Relaxed surfaces of FeGe2 (I4/mcm)

Miller indices refer to the conventional cell with roughly a = 5.9 Å, c = 5.0 Å. A slab's termination, or an adsorbate's site, needn't be the most stable one. Unless it was free, the lattice is the bulk crystal's, which may come from another functional.

A (110) slab (12 Fe and 24 Ge atoms), relaxed in r2SCAN with the first 12 atoms held:
36
Lattice="4.9176 0 0 0 8.3592 0 0 0 25.386" pbc="T T F"
Ge 2.459 0.797 11.25
Ge 2.459 3.383 11.25
Ge 0 4.977 11.25
Ge 0 7.562 11.25
Ge 0 2.09 12.542
Ge 2.459 6.269 12.542
Fe 1.229 0 13.339
Fe 3.688 0 13.339
Fe 1.229 4.18 13.339
Fe 3.688 4.18 13.339
Ge 2.459 2.09 14.136
Ge 0 6.269 14.136
Ge 0 0.71 6.957
Ge 0 3.47 6.957
Ge 2.459 4.889 6.957
Ge 2.459 7.65 6.957
Ge 2.459 2.09 8.424
Ge 0 6.269 8.424
Fe 1.229 0 9.17
Fe 3.688 0 9.17
Fe 1.229 4.18 9.17
Fe 3.688 4.18 9.17
Ge 0 2.09 9.896
Ge 2.459 6.269 9.896
Ge 0 0.82 15.444
Ge 0 3.36 15.444
Ge 2.459 4.999 15.444
Ge 2.459 7.539 15.444
Ge 2.459 2.09 17.328
Ge 0 6.269 17.328
Fe 1.229 0 17.47
Fe 3.688 0 17.47
Fe 1.229 4.18 17.47
Fe 3.688 4.18 17.47
Ge 0 2.09 18.352
Ge 2.459 6.269 18.352

A (101) slab (12 Fe and 24 Ge atoms), relaxed in r2SCAN:
36
Lattice="5.9109 0 0 0 7.689 0 0 0 24.3117" pbc="T T F"
Ge 4.279 3.505 7.166
Ge 1.323 7.35 7.166
Fe 2.929 1.485 7.502
Fe 5.885 5.33 7.502
Ge 1.078 3.04 7.608
Ge 4.034 6.885 7.608
Ge 5.064 1.496 8.814
Ge 2.108 5.341 8.814
Fe 2.958 3.036 9.372
Fe 0.002 6.881 9.372
Ge 2.039 0.696 9.696
Ge 4.994 4.54 9.696
Ge 0.902 3.135 10.81
Ge 3.858 6.979 10.81
Fe 0.001 0.793 11.221
Fe 2.957 4.638 11.221
Ge 3.872 2.267 11.558
Ge 0.917 6.112 11.558
Ge 2.039 0.878 12.754
Ge 4.994 4.722 12.754
Fe 5.91 2.352 13.091
Fe 2.954 6.196 13.091
Ge 5.009 0.011 13.502
Ge 2.053 3.855 13.502
Ge 3.872 2.449 14.615
Ge 0.917 6.294 14.615
Fe 2.953 0.109 14.939
Fe 5.909 3.953 14.939
Ge 0.847 1.649 15.498
Ge 3.802 5.493 15.498
Ge 4.833 0.105 16.704
Ge 1.877 3.949 16.704
Fe 2.981 1.66 16.809
Fe 0.026 5.504 16.809
Ge 4.588 3.484 17.146
Ge 1.632 7.329 17.146

A (112) slab (20 Fe and 40 Ge atoms), relaxed in r2SCAN:
60
Lattice="8.3592 0 0 0 9.6984 0 0 0 23.9282" pbc="T T F"
Ge 2.09 4.313 7.197
Ge 2.09 9.162 7.197
Ge 4.931 3.08 7.684
Ge 7.608 3.08 7.684
Ge 4.931 7.929 7.684
Ge 7.608 7.929 7.684
Fe 0.022 0.663 7.785
Fe 4.158 0.663 7.785
Fe 0.022 5.512 7.785
Fe 4.158 5.512 7.785
Ge 2.09 1.982 8.278
Ge 2.09 6.831 8.278
Ge 6.269 0.582 9.081
Ge 6.269 5.431 9.081
Ge 0.793 4.273 9.818
Ge 3.387 4.273 9.818
Ge 0.793 9.122 9.818
Ge 3.387 9.122 9.818
Fe 0.012 1.864 9.871
Fe 4.168 1.864 9.871
Fe 0.012 6.713 9.871
Fe 4.168 6.713 9.871
Ge 6.269 3.164 10.364
Ge 6.269 8.013 10.364
Ge 2.09 1.794 11.274
Ge 2.09 6.643 11.274
Ge 4.998 0.692 11.964
Ge 7.54 0.692 11.964
Fe 0.003 3.117 11.964
Fe 4.177 3.117 11.964
Ge 4.998 5.541 11.964
Ge 7.54 5.541 11.964
Fe 0.003 7.966 11.964
Fe 4.177 7.966 11.964
Ge 2.09 4.44 12.654
Ge 2.09 9.289 12.654
Ge 6.269 3.07 13.564
Ge 6.269 7.919 13.564
Ge 0.793 1.961 14.11
Ge 3.387 1.961 14.11
Fe 0.012 4.37 14.057
Fe 4.168 4.37 14.057
Ge 0.793 6.81 14.11
Ge 3.387 6.81 14.11
Fe 0.012 9.219 14.057
Fe 4.168 9.219 14.057
Ge 6.269 0.803 14.847
Ge 6.269 5.652 14.847
Ge 2.09 4.252 15.65
Ge 2.09 9.101 15.65
Fe 0.022 0.722 16.143
Fe 4.158 0.722 16.143
Fe 0.022 5.571 16.143
Fe 4.158 5.571 16.143
Ge 4.931 3.154 16.244
Ge 7.608 3.154 16.244
Ge 4.931 8.003 16.244
Ge 7.608 8.003 16.244
Ge 2.09 1.921 16.731
Ge 2.09 6.77 16.731

A (312) slab (28 Fe and 56 Ge atoms), relaxed in r2SCAN:
84
Lattice="9.6984 0 0 -4.7115 11.9054 0 0 0 24.5562" pbc="T T F"
Fe -2.959 11.186 7.21
Fe 1.891 11.186 7.21
Ge -0.479 11.502 7.379
Ge 4.37 11.502 7.379
Ge 2.194 1.583 7.591
Ge 7.043 1.583 7.591
Ge 0.622 7.198 7.987
Ge 5.471 7.198 7.987
Ge -1.838 9.139 8.099
Ge 3.011 9.139 8.099
Fe 0.623 9.601 8.63
Fe 5.472 9.601 8.63
Fe 2.982 3.595 8.653
Fe 7.831 3.595 8.653
Ge 0.578 4.016 8.922
Ge 5.427 4.016 8.922
Ge -1.962 6.07 8.949
Ge 2.887 6.07 8.949
Ge -0.58 1.553 9.335
Ge 4.269 1.553 9.335
Ge -2.916 11.514 9.653
Ge 1.933 11.514 9.653
Fe 1.768 2.088 10.123
Fe 6.618 2.088 10.123
Fe -0.632 8.048 10.06
Fe 4.218 8.048 10.06
Ge -0.694 10.6 10.489
Ge 4.155 10.6 10.489
Ge -3.062 8.575 10.588
Ge 1.787 8.575 10.588
Ge 0.601 5.98 10.769
Ge 5.45 5.98 10.769
Ge 3.062 4.038 11.082
Ge 7.911 4.038 11.082
Fe -1.872 6.529 11.521
Fe 2.977 6.529 11.521
Fe 0.485 0.587 11.558
Fe 5.334 0.587 11.558
Ge 0.436 3.135 11.969
Ge 5.285 3.135 11.969
Ge 2.926 1.177 12.115
Ge 7.776 1.177 12.115
Ge -3.064 10.395 12.441
Ge 1.785 10.395 12.441
Ge -0.573 8.437 12.587
Ge 4.276 8.437 12.587
Fe 1.734 5.043 13.035
Fe 6.583 5.043 13.035
Fe -0.623 10.985 12.999
Fe 4.226 10.985 12.999
Ge 1.649 7.534 13.475
Ge 6.499 7.534 13.475
Ge -0.739 5.592 13.787
Ge 4.111 5.592 13.787
Ge 2.925 2.997 13.968
Ge 7.774 2.997 13.968
Ge 0.556 0.972 14.067
Ge 5.405 0.972 14.067
Fe -1.906 9.484 14.433
Fe 2.943 9.484 14.433
Fe 0.494 3.523 14.496
Fe 5.343 3.523 14.496
Ge 2.779 0.058 14.903
Ge 7.628 0.058 14.903
Ge 0.443 10.019 15.221
Ge 5.292 10.019 15.221
Ge 1.824 5.502 15.607
Ge 6.673 5.502 15.607
Ge -0.715 7.556 15.634
Ge 4.134 7.556 15.634
Fe -0.76 1.971 15.927
Fe 4.089 1.971 15.927
Fe -3.119 7.977 15.903
Fe 1.73 7.977 15.903
Ge 1.701 2.433 16.457
Ge 6.55 2.433 16.457
Ge -0.759 4.374 16.569
Ge 4.09 4.374 16.569
Ge -2.331 9.989 16.965
Ge 2.518 9.989 16.965
Ge 0.342 0.07 17.177
Ge 5.191 0.07 17.177
Fe 2.821 0.386 17.346
Fe 7.67 0.386 17.346
